Relaxed surfaces of SnB3O6 (R3)

Miller indices refer to the conventional cell with roughly a = 7.2 Å, c = 17.6 Å. A slab's termination, or an adsorbate's site, needn't be the most stable one. Unless it was free, the lattice is the bulk crystal's, which may come from another functional.

A (10-14) slab (24 B, 48 O and 8 Sn atoms), relaxed in r2SCAN with the first 32 atoms held:
80
Lattice="7.1307 0 0 0 9.871 0 0 0 27.7066" pbc="T T F"
O 1.03 3.466 11.533
O 5.829 3.858 11.792
Sn 3.565 6.871 11.761
O 5.4 9.318 11.851
B 1.317 4.583 12.29
O 3.167 9.85 12.333
B 4.524 0.257 12.454
O 2.611 4.951 12.514
B 6.09 4.982 12.554
O 0.892 0.658 12.652
B 2.204 0.838 12.839
O 0.272 5.347 12.776
O 5.071 5.747 13.04
O 4.905 1.339 13.232
O 2.624 1.915 13.613
B 3.968 2.224 13.755
O 3.014 7.126 13.952
O 4.404 3.308 14.404
Sn 3.565 5.122 14.408
B 3.289 8.231 14.702
O 4.595 8.617 14.939
Sn 0 2.152 15.167
O 2.264 9.01 15.198
O 1.835 4.598 15.257
O 6.732 5.13 15.739
B 4.882 9.734 15.696
O 6.176 0.231 15.92
B 0.959 5.408 15.86
B 2.525 0.262 15.96
O 4.458 5.809 16.058
O 3.837 0.627 16.182
B 5.769 5.99 16.245
O 3.111 6.28 7.428
O 4.507 2.963 7.739
B 3.315 7.485 8.047
Sn 3.487 4.501 8.197
Sn 6.314 1.985 8.279
O 4.61 7.908 8.322
O 2.26 8.302 8.406
O 1.596 4.051 8.514
B 4.828 9.154 8.887
O 6.554 4.729 9.026
B 0.796 4.931 9.138
B 2.456 9.514 9.085
O 6.08 9.638 9.1
O 3.766 0.101 9.167
O 1.499 0.393 9.64
B 5.676 5.531 9.741
O 4.358 5.266 9.812
O 1.256 5.969 9.915
O 6.158 6.606 10.434
O 6.541 1.998 10.52
B 0.384 6.906 10.488
Sn 0.018 9.834 10.934
O 0.841 7.987 11.09
B 6.853 3.075 11.295
O 1.512 1.035 16.443
O 1.345 6.495 16.616
O 6.192 7.085 17.018
B 0.453 7.399 17.127
O 6.69 2.444 17.461
O 0.833 8.499 17.737
Sn 0.016 0.428 17.824
B 0.127 3.449 18.207
O 1.487 3.429 18.443
O 6.54 4.521 18.687
O 5.378 9.647 18.707
Sn 4.792 7.335 18.872
B 4.387 0.624 19.146
O 3.122 0.105 19.3
B 2.065 4.299 19.35
O 4.619 1.961 19.414
B 0.018 5.529 19.458
O 0.816 0.755 19.599
O 3.367 4.032 19.726
B 2.116 0.917 19.841
O 1.354 5.361 19.823
O 6.473 6.637 19.783
B 3.563 2.685 19.928
O 2.547 2.015 20.571

A (01-15) slab (24 B, 48 O and 8 Sn atoms), relaxed in r2SCAN with the first 35 atoms held:
80
Lattice="7.1307 0 0 3.5654 11.6435 0 0 0 25.1506" pbc="T T F"
B 4.524 4.748 10.493
B 3.289 9.869 10.638
B 2.204 4.132 10.819
O 8.023 4.382 10.75
Sn 7.131 1.458 10.855
Sn 7.131 6.16 10.938
O 4.595 9.477 10.863
O 4.905 3.546 11.07
O 9.395 9.061 11.083
O 2.624 2.936 11.393
B 4.882 8.276 11.48
B 3.968 2.663 11.596
B 2.525 7.853 11.704
O 6.176 7.904 11.696
O 3.837 7.484 11.918
O 8.636 7.06 12.142
O 4.404 1.574 12.236
O 6.58 5.599 12.915
O 1.835 0.207 12.958
O 10.298 11.172 13.195
B 4.524 10.933 13.38
B 6.855 4.411 13.525
O 8.023 10.567 13.637
Sn 7.131 7.643 13.742
B 9.335 10.316 13.706
Sn 3.565 0.701 13.825
O 8.161 4.018 13.751
O 5.829 3.602 13.971
O 4.905 9.731 13.957
O 9.755 9.121 14.28
B 1.317 2.817 14.368
B 3.968 8.848 14.483
O 2.611 2.445 14.583
B 6.09 2.394 14.592
O 7.402 2.025 14.805
O 9.057 11.044 6.985
O 6.795 10.368 7.159
O 3.046 5.017 7.432
B 8.135 10.141 7.387
O 4.516 9.864 7.633
B 3.313 3.734 7.712
B 5.831 9.575 7.746
O 2.29 2.814 7.93
O 4.624 3.285 7.868
O 8.506 8.972 8.05
Sn 10.617 11.477 8.109
B 4.896 2.042 8.385
O 6.221 8.419 8.419
B 2.549 1.592 8.503
O 6.192 1.646 8.59
Sn 3.292 6.655 8.58
B 7.554 8.123 8.6
O 3.851 1.221 8.764
O 1.531 0.77 8.894
O 7.989 7.004 9.248
O 5.374 5.667 10.014
O 10.13 11.052 10.017
O 3.163 5.012 10.301
O 5.125 1.507 14.855
O 4.435 7.692 14.942
O 2.931 0.025 15.74
O 9.032 6.438 15.765
O 6.778 5.704 15.965
B 8.143 5.557 16.251
B 6.844 10.484 16.37
B 5.824 4.882 16.617
O 4.504 5.154 16.632
O 8.16 10.159 16.604
Sn 3.674 6.987 16.656
O 5.852 9.626 16.785
Sn 3.058 2.046 16.897
O 1.418 4.45 16.956
B 7.656 3.394 17.245
O 6.3 3.698 17.164
B 8.509 8.947 17.219
O 2.67 8.582 17.293
O 1.056 2.197 17.472
B 6.155 8.433 17.457
O 7.489 8.167 17.728
O 5.222 7.535 17.793

A (0001) slab (24 B, 48 O and 8 Sn atoms), relaxed in r2SCAN with the first 38 atoms held:
80
Lattice="7.1307 0 0 0 12.3508 0 0 0 25.1684" pbc="T T F"
O 5.829 0.438 10.897
O 1.03 0.908 10.897
B 6.855 1.361 10.881
O 6.58 2.697 10.897
O 1.505 4.35 10.897
O 3.837 4.829 10.897
B 2.525 5.256 10.881
O 6.176 5.304 10.897
B 4.882 5.734 10.881
O 2.264 6.613 10.897
O 4.595 7.084 10.897
B 3.289 7.537 10.881
O 3.014 8.872 10.897
O 5.071 10.525 10.897
O 0.272 11.005 10.897
B 6.09 11.431 10.881
O 2.611 11.48 10.897
B 1.317 11.909 10.881
Sn 0 4.117 12.584
Sn 3.565 10.292 12.584
B 5.769 0.321 13.802
B 0.959 1.018 13.802
O 6.732 1.317 13.75
B 3.968 4.836 13.802
O 2.624 5.172 13.75
O 4.905 5.862 13.75
B 2.204 6.497 13.802
B 4.524 7.194 13.802
O 3.167 7.492 13.75
B 0.402 11.011 13.802
O 6.189 11.347 13.75
O 1.34 12.037 13.75
O 4.458 0.575 13.859
O 1.835 2.027 13.859
O 4.404 3.573 13.859
O 0.892 6.751 13.859
O 5.4 8.203 13.859
O 0.838 9.748 13.859
Sn 6.654 11.979 7.999
O 4.928 1.696 8.208
O 6.712 9.661 8.167
B 3.966 0.725 8.311
O 2.639 0.992 8.318
B 4.549 3.072 8.324
O 3.192 3.314 8.323
O 6.171 7.336 8.264
O 1.314 8.004 8.33
B 5.715 8.61 8.267
O 4.434 8.952 8.305
B 0.959 9.302 8.314
B 2.218 2.348 8.381
O 5.457 4.023 8.386
O 0.778 5.696 8.423
B 0.378 6.956 8.356
O 1.793 10.357 8.405
O 4.472 11.784 8.364
O 0.91 2.599 8.456
Sn 0.02 4.153 9.432
Sn 3.516 10.249 9.478
Sn 3.559 2.06 14.838
Sn 0.011 8.235 15.043
O 1.702 8.355 16.142
O 6.416 6.724 16.182
O 6.261 9.664 16.166
O 2.938 0.635 16.332
O 0.954 4.977 16.303
B 6.761 5.473 16.32
B 2.615 9.306 16.25
B 4.978 9.93 16.346
O 2.294 10.692 16.25
O 5.02 2.232 16.414
O 2.56 3.217 16.378
B 1.24 3.659 16.363
O 3.962 8.997 16.361
B 3.279 11.612 16.356
O 0.227 2.713 16.453
B 6.051 3.165 16.451
O 5.764 4.483 16.506
O 4.591 11.292 16.507
Sn 3.466 1.976 17.876

A (0001) slab (12 B, 24 O and 4 Sn atoms), relaxed in r2SCAN with the first 11 atoms held:
40
Lattice="7.1307 0 0 -3.5654 6.1754 0 0 0 24.0021" pbc="T T F"
Sn 0 0 11.418
B 3.968 0.719 12.636
O 2.624 1.055 12.584
O 4.905 1.745 12.584
B 2.204 2.38 12.636
B 4.524 3.077 12.636
O 3.167 3.376 12.584
O 0.892 2.634 12.692
O -1.731 4.086 12.692
O 0.838 5.631 12.692
Sn 0 4.117 13.689
B 0.449 2.808 7.384
O -0.904 3.079 7.357
O 1.351 3.853 7.357
B -1.359 4.382 7.384
B 0.909 5.161 7.384
O -0.447 5.419 7.357
O 5.336 0.02 7.465
O 0.915 1.544 7.465
O 4.446 4.611 7.465
Sn 0 0 8.244
B 2.517 1.142 9.83
B 4.883 1.608 9.83
B 3.296 3.425 9.83
O 1.496 0.241 9.906
O 3.83 0.712 9.888
O 6.174 1.175 9.906
O 2.267 2.503 9.888
O 4.6 2.961 9.888
O 3.026 4.76 9.906
O 5.831 0.448 15.318
O 1.038 0.902 15.318
B -0.264 1.349 15.267
O -0.533 2.695 15.322
O 1.498 4.366 15.322
O 3.828 4.826 15.318
O -0.965 5.289 15.322
B 2.529 5.272 15.267
B -2.265 5.729 15.267
Sn 0 4.117 16.771

A (01-18) slab (36 B, 72 O and 12 Sn atoms), relaxed in r2SCAN with the first 51 atoms held:
120
Lattice="7.1307 0 0 0 17.3443 0 0 0 27.9212" pbc="T T F"
B 5.769 14.611 11.499
O 4.458 14.87 11.473
O 1.34 13.992 11.649
O 6.58 4.228 11.871
O 6.189 13.337 11.865
B 0.402 13.034 12.02
Sn 3.565 16.591 11.954
B 6.855 2.955 12.275
O 1.03 2.529 12.433
O 0.838 11.853 12.47
O 5.829 2.083 12.58
B 1.317 1.243 12.841
O 2.611 0.84 12.991
B 6.09 0.789 12.991
Sn 0 6.106 13.028
O 5.4 10.385 12.955
O 0.272 0.389 13.14
O 3.167 9.677 13.075
B 4.524 9.409 13.218
O 5.071 17.278 13.291
B 2.204 8.748 13.437
O 0.892 9.006 13.411
O 4.905 8.129 13.587
O 2.624 7.473 13.804
O 3.014 15.709 13.81
Sn 0 10.728 13.892
B 3.968 7.17 13.959
B 3.289 14.436 14.214
O 4.404 5.989 14.408
O 4.595 14.011 14.371
O 2.264 13.564 14.519
B 4.882 12.724 14.78
O 1.835 4.522 14.894
B 2.525 12.27 14.93
O 6.176 12.321 14.93
Sn 3.565 0.242 14.966
O 6.732 3.813 15.014
O 3.837 11.87 15.079
B 0.959 3.546 15.157
O 1.505 11.415 15.229
O 4.458 3.143 15.349
B 5.769 2.884 15.376
O 1.34 2.265 15.526
O 6.189 1.61 15.742
O 6.58 9.846 15.748
Sn 3.565 4.864 15.83
B 0.402 1.307 15.897
B 6.855 8.572 16.152
O 0.838 0.126 16.347
O 1.03 8.147 16.309
O 5.829 7.701 16.457
O 6.881 14.304 5.784
B 7.048 13.646 6.919
O 1.916 10.742 7.218
O 6.82 10.022 7.28
B 1.028 9.734 7.441
O 4.555 9.361 7.499
O 5.965 12.987 7.52
O 1.163 13.598 7.546
B 5.873 9.062 7.594
O 1.425 8.498 7.882
O 6.275 7.819 8.009
B 0.482 7.527 8.224
Sn 3.558 10.832 8.277
B 6.138 12.347 8.714
B 1.331 12.832 8.654
O 0.896 6.371 8.754
O 2.604 12.561 9.131
O 5.404 4.812 9.154
O 3.178 4.083 9.268
O 5.064 11.734 9.311
O 0.237 12.333 9.344
B 4.527 3.815 9.391
B 2.243 3.127 9.606
O 0.925 3.407 9.593
O 4.934 2.549 9.767
O 2.66 1.866 9.986
Sn 0.027 5.112 9.997
B 4.007 1.584 10.117
O 3.017 10.094 10.084
O 4.592 8.368 10.529
B 3.288 8.805 10.461
O 4.425 0.393 10.595
O 2.265 7.965 10.822
B 4.884 7.087 10.962
Sn 3.448 12.221 11.117
O 1.84 16.242 11.063
B 2.527 6.65 11.165
O 6.181 6.712 11.161
O 6.72 15.544 11.177
O 3.839 6.248 11.299
B 0.942 15.295 11.289
O 1.501 5.808 11.482
B 1.308 6.888 16.747
B 6.11 6.436 16.894
O 2.617 6.494 16.92
Sn 6.907 11.743 16.907
O 5.343 16.143 16.907
O 0.28 6.036 17.101
O 3.155 15.244 17.122
O 5.078 5.588 17.223
B 4.533 15.113 17.194
O 0.978 14.311 17.318
B 2.324 14.155 17.38
O 5.068 13.896 17.557
O 4.915 11.572 17.726
B 4.279 12.737 17.689
O 2.894 12.932 17.696
Sn 0.098 16.152 17.657
O 3.034 4.078 17.778
B 3.491 2.914 18.389
O 2.605 1.949 18.741
O 4.814 2.853 18.748
Sn 3.6 5.902 18.714
B 5.301 1.714 19.404
B 3.008 0.91 19.588
O 6.608 1.56 19.626
O 4.372 0.77 19.819
O 2.14 0.099 20.18
Sn 0.152 17.157 20.485
